Relaxed structures: P63mc CdBr2(0001) [4H polytype] on Immm CsS(101)

11 cells of CdBr2(0001) on 4 of CsS(101), with [5-4-10] along [10-1]; the film is strained by +3.2% and −3.9% in the plane and +1.0% along its normal. The learned potential PET-MAD placed the film on the substrate, for up to three pairs of terminations. DFT then relaxed up to 6 Å on each side of the interface, with the rest of the substrate held and the rest of the film rigid, and the same atoms of each slab alone.

The interface (88 Br, 44 Cd, 40 Cs and 40 S atoms), relaxed in r2SCAN+rVV10:
212
Lattice="-8.349 5.9651 0 -8.5236 -11.9301 0 0 0 60.48" pbc="T T F"
Cs -15.198 -7.16 7.542
Cs -8.893 -7.16 7.542
Cs -10.936 -1.195 7.542
Cs -4.631 -1.195 7.542
S -12.124 -8.063 8.646
S -5.819 -8.063 8.646
S -7.862 -2.098 8.646
S -1.557 -2.098 8.646
S -7.056 -9.78 8.661
S -9.1 -3.815 8.661
S -2.795 -3.815 8.661
S -4.838 2.15 8.661
Cs -10.22 -10.714 9.813
Cs -12.264 -4.749 9.813
Cs -5.958 -4.749 9.813
Cs -8.002 1.216 9.813
Cs -13.129 -8.635 11.909
Cs -6.824 -8.635 11.909
Cs -8.867 -2.67 11.909
Cs -2.562 -2.67 11.909
S -10.002 -9.58 13.092
S -13.27 -5.328 13.092
S -6.964 -5.328 13.092
S -12.046 -3.615 13.092
S -5.74 -3.615 13.092
S -9.008 0.637 13.092
S -2.702 0.637 13.092
S -7.784 2.35 13.092
Cs -10.139 -6.271 14.267
Cs -12.183 -0.306 14.267
Cs -5.877 -0.306 14.267
Cs -7.921 5.659 14.267
Cs -13.088 -4.164 16.36
Cs -6.782 -4.164 16.36
Cs -8.826 1.801 16.36
Cs -2.521 1.801 16.36
S -7.914 -11.072 17.535
S -11.181 -6.82 17.535
S -4.876 -6.82 17.535
S -9.957 -5.107 17.535
S -3.652 -5.107 17.535
S -6.92 -0.855 17.535
S -0.614 -0.855 17.535
S -5.696 0.858 17.535
Cs -8.051 -7.763 18.711
Cs -10.094 -1.798 18.711
Cs -3.789 -1.798 18.711
Cs -5.832 4.167 18.711
Cs -11 -5.656 20.804
Cs -4.694 -5.656 20.804
Cs -6.738 0.309 20.804
Cs -0.432 0.309 20.804
S -9.093 -8.312 21.979
S -14.174 -6.599 21.979
S -7.869 -6.599 21.979
S -11.137 -2.347 21.979
S -4.831 -2.347 21.979
S -9.913 -0.634 21.979
S -3.607 -0.634 21.979
S -6.875 3.618 21.979
Cs -10.045 2.678 23.135
Cs -12.26 -9.255 23.203
Cs -14.314 -3.29 23.209
Cs -8.009 -3.297 23.181
Cs -15.156 -7.162 25.293
Cs -8.871 -7.182 25.301
Cs -10.947 -1.221 25.279
Cs -4.627 -1.182 25.269
S -11.067 2.138 26.395
S -9.829 3.844 26.387
S -12.021 -8.128 26.493
S -15.314 -3.873 26.492
S -9.022 -3.884 26.458
S -14.089 -2.158 26.498
S -7.82 -2.155 26.452
S -4.733 2.097 26.488
Cs -7.976 1.161 27.343
Cs -5.865 -4.724 27.497
Cs -12.229 -4.815 27.634
Cs -1.636 1.159 27.648
Br -8.245 -9.445 30.801
Br -14.325 -6.74 30.795
Br -10.511 -6.199 30.815
Br -12.792 -2.941 30.835
Br -8.946 -2.413 30.788
Br -5.127 -1.882 30.78
Br -1.297 -1.324 30.771
Br -11.21 0.851 30.783
Br -3.565 1.951 30.806
Br -6.701 -5.692 30.874
Br -7.363 1.397 30.864
Cd -10.284 -8.555 32.402
Cd -16.388 -5.833 32.356
Cd -12.555 -5.29 32.414
Cd -8.75 -4.723 32.412
Cd -4.887 -4.207 32.407
Cd -10.973 -1.482 32.374
Cd -7.161 -0.986 32.397
Cd -3.338 -0.405 32.358
Cd -9.438 2.305 32.401
Cd -5.579 2.868 32.433
Cd -6.47 -8.022 32.464
Br -5.373 0.497 33.949
Br -1.554 1.037 33.948
Br -12.326 -7.619 33.978
Br -8.528 -7.077 33.979
Br -14.614 -4.393 33.975
Br -10.784 -3.815 33.974
Br -6.94 -3.292 33.973
Br -3.12 -2.731 33.955
Br -13.012 -0.574 33.971
Br -9.204 -0.032 33.956
Br -7.65 3.778 33.953
Br -8.368 -9.35 37.114
Br -14.456 -6.638 37.114
Br -10.63 -6.096 37.114
Br -6.803 -5.554 37.114
Br -12.891 -2.842 37.114
Br -9.064 -2.3 37.114
Br -5.237 -1.758 37.114
Br -1.41 -1.216 37.114
Br -11.325 0.954 37.114
Br -7.498 1.496 37.114
Br -3.672 2.038 37.114
Cd -12.421 -7.549 38.693
Cd -8.595 -7.006 38.693
Cd -4.768 -6.464 38.693
Cd -14.683 -4.295 38.693
Cd -10.856 -3.753 38.693
Cd -7.029 -3.21 38.693
Cd -3.202 -2.668 38.693
Cd -9.29 0.043 38.693
Cd -5.463 0.586 38.693
Cd -1.637 1.128 38.693
Cd -7.724 3.839 38.693
Br -10.388 -8.456 40.277
Br -6.561 -7.913 40.277
Br -16.476 -5.744 40.277
Br -12.649 -5.202 40.277
Br -8.822 -4.66 40.277
Br -4.996 -4.117 40.277
Br -11.084 -1.406 40.277
Br -7.257 -0.864 40.277
Br -3.43 -0.321 40.277
Br -9.518 2.39 40.277
Br -5.691 2.932 40.277
Br -8.328 -9.365 43.502
Br -14.416 -6.654 43.502
Br -10.59 -6.111 43.502
Br -6.763 -5.569 43.502
Br -12.851 -2.858 43.502
Br -9.024 -2.315 43.502
Br -5.197 -1.773 43.502
Br -1.37 -1.231 43.502
Br -11.285 0.938 43.502
Br -7.458 1.481 43.502
Br -3.632 2.023 43.502
Cd -10.364 -8.458 45.083
Cd -6.537 -7.915 45.083
Cd -16.451 -5.746 45.083
Cd -12.625 -5.204 45.083
Cd -8.798 -4.662 45.083
Cd -4.971 -4.119 45.083
Cd -11.059 -1.408 45.083
Cd -7.232 -0.866 45.083
Cd -3.405 -0.323 45.083
Cd -9.493 2.388 45.083
Cd -5.667 2.93 45.083
Br -12.398 -7.55 46.664
Br -8.572 -7.008 46.664
Br -4.745 -6.466 46.664
Br -14.659 -4.297 46.664
Br -10.833 -3.754 46.664
Br -7.006 -3.212 46.664
Br -3.179 -2.67 46.664
Br -9.267 0.042 46.664
Br -5.44 0.584 46.664
Br -1.613 1.126 46.664
Br -7.701 3.838 46.664
Br -8.411 -9.274 49.8
Br -14.499 -6.562 49.8
Br -10.672 -6.02 49.8
Br -6.845 -5.478 49.8
Br -12.933 -2.766 49.8
Br -9.106 -2.224 49.8
Br -5.279 -1.682 49.8
Br -1.453 -1.139 49.8
Br -11.367 1.03 49.8
Br -7.54 1.572 49.8
Br -3.714 2.114 49.8
Cd -10.199 -10.727 51.369
Cd -12.46 -7.473 51.369
Cd -8.634 -6.931 51.369
Cd -4.807 -6.389 51.369
Cd -14.721 -4.22 51.369
Cd -10.895 -3.678 51.369
Cd -7.068 -3.135 51.369
Cd -3.241 -2.593 51.369
Cd -9.329 0.118 51.369
Cd -5.502 0.661 51.369
Cd -7.763 3.914 51.369
Br -10.424 -8.385 52.944
Br -6.597 -7.843 52.944
Br -16.511 -5.674 52.944
Br -12.685 -5.131 52.944
Br -8.858 -4.589 52.944
Br -5.031 -4.047 52.944
Br -11.119 -1.336 52.944
Br -7.292 -0.793 52.944
Br -3.466 -0.251 52.944
Br -9.553 2.46 52.944
Br -5.727 3.003 52.944

The strained slab of P63mc CdBr2(0001) [4H polytype] alone (88 Br and 44 Cd atoms), relaxed in r2SCAN+rVV10:
132
Lattice="-8.349 5.9651 0 -8.5236 -11.9301 0 0 0 35.84" pbc="T T F"
Br -8.247 -9.462 6.86
Br -14.335 -6.751 6.856
Br -10.51 -6.209 6.859
Br -6.681 -5.664 6.86
Br -12.77 -2.954 6.86
Br -8.942 -2.412 6.858
Br -5.116 -1.868 6.859
Br -1.291 -1.328 6.858
Br -11.203 0.844 6.858
Br -7.378 1.383 6.859
Br -3.551 1.927 6.859
Cd -10.284 -8.55 8.434
Cd -6.457 -8.006 8.435
Cd -16.373 -5.839 8.431
Cd -12.546 -5.297 8.433
Cd -8.719 -4.753 8.432
Cd -4.891 -4.21 8.432
Cd -10.979 -1.498 8.432
Cd -7.153 -0.958 8.434
Cd -3.326 -0.415 8.433
Cd -9.413 2.296 8.433
Cd -5.588 2.838 8.433
Br -12.321 -7.641 10.001
Br -8.495 -7.098 10.001
Br -14.583 -4.385 10
Br -10.757 -3.844 9.999
Br -6.928 -3.302 9.999
Br -3.1 -2.759 9.999
Br -13.016 -0.589 10.001
Br -9.188 -0.047 10.002
Br -5.364 0.493 10.002
Br -1.535 1.036 10.001
Br -7.625 3.747 10.002
Br -8.335 -9.373 13.154
Br -14.423 -6.661 13.154
Br -10.597 -6.119 13.154
Br -6.77 -5.577 13.154
Br -12.858 -2.865 13.154
Br -9.031 -2.323 13.154
Br -5.204 -1.781 13.154
Br -1.377 -1.238 13.154
Br -11.292 0.931 13.154
Br -7.465 1.473 13.154
Br -3.639 2.015 13.154
Cd -12.388 -7.572 14.733
Cd -8.562 -7.029 14.733
Cd -4.735 -6.487 14.733
Cd -14.649 -4.318 14.733
Cd -10.823 -3.776 14.733
Cd -6.996 -3.233 14.733
Cd -3.169 -2.691 14.733
Cd -9.257 0.02 14.733
Cd -5.43 0.563 14.733
Cd -1.604 1.105 14.733
Cd -7.691 3.816 14.733
Br -10.355 -8.479 16.317
Br -6.528 -7.936 16.317
Br -16.443 -5.767 16.317
Br -12.616 -5.225 16.317
Br -8.789 -4.683 16.317
Br -4.963 -4.14 16.317
Br -11.05 -1.429 16.317
Br -7.224 -0.887 16.317
Br -3.397 -0.344 16.317
Br -9.485 2.367 16.317
Br -5.658 2.909 16.317
Br -8.295 -9.388 19.542
Br -14.383 -6.677 19.542
Br -10.556 -6.134 19.542
Br -6.73 -5.592 19.542
Br -12.818 -2.881 19.542
Br -8.991 -2.338 19.542
Br -5.164 -1.796 19.542
Br -1.337 -1.254 19.542
Br -11.252 0.915 19.542
Br -7.425 1.458 19.542
Br -3.599 2 19.542
Cd -10.331 -8.481 21.123
Cd -6.504 -7.938 21.123
Cd -16.418 -5.769 21.123
Cd -12.592 -5.227 21.123
Cd -8.765 -4.685 21.123
Cd -4.938 -4.142 21.123
Cd -11.026 -1.431 21.123
Cd -7.199 -0.889 21.123
Cd -3.373 -0.347 21.123
Cd -9.46 2.365 21.123
Cd -5.634 2.907 21.123
Br -12.365 -7.573 22.704
Br -8.539 -7.031 22.704
Br -4.712 -6.489 22.704
Br -14.626 -4.32 22.704
Br -10.8 -3.777 22.704
Br -6.973 -3.235 22.704
Br -3.146 -2.693 22.704
Br -9.234 0.019 22.704
Br -5.407 0.561 22.704
Br -1.58 1.103 22.704
Br -7.668 3.815 22.704
Br -8.378 -9.296 25.84
Br -14.466 -6.585 25.84
Br -10.639 -6.043 25.84
Br -6.812 -5.501 25.84
Br -12.9 -2.789 25.84
Br -9.073 -2.247 25.84
Br -5.246 -1.705 25.84
Br -1.42 -1.162 25.84
Br -11.334 1.007 25.84
Br -7.508 1.549 25.84
Br -3.681 2.091 25.84
Cd -10.166 -10.75 27.409
Cd -12.427 -7.496 27.409
Cd -8.601 -6.954 27.409
Cd -4.774 -6.412 27.409
Cd -14.688 -4.243 27.409
Cd -10.862 -3.701 27.409
Cd -7.035 -3.158 27.409
Cd -3.208 -2.616 27.409
Cd -9.296 0.095 27.409
Cd -5.469 0.638 27.409
Cd -7.73 3.891 27.409
Br -10.391 -8.408 28.983
Br -6.564 -7.866 28.983
Br -16.478 -5.697 28.983
Br -12.652 -5.155 28.983
Br -8.825 -4.612 28.983
Br -4.998 -4.07 28.983
Br -11.086 -1.359 28.983
Br -7.259 -0.816 28.983
Br -3.433 -0.274 28.983
Br -9.52 2.437 28.983
Br -5.694 2.98 28.983
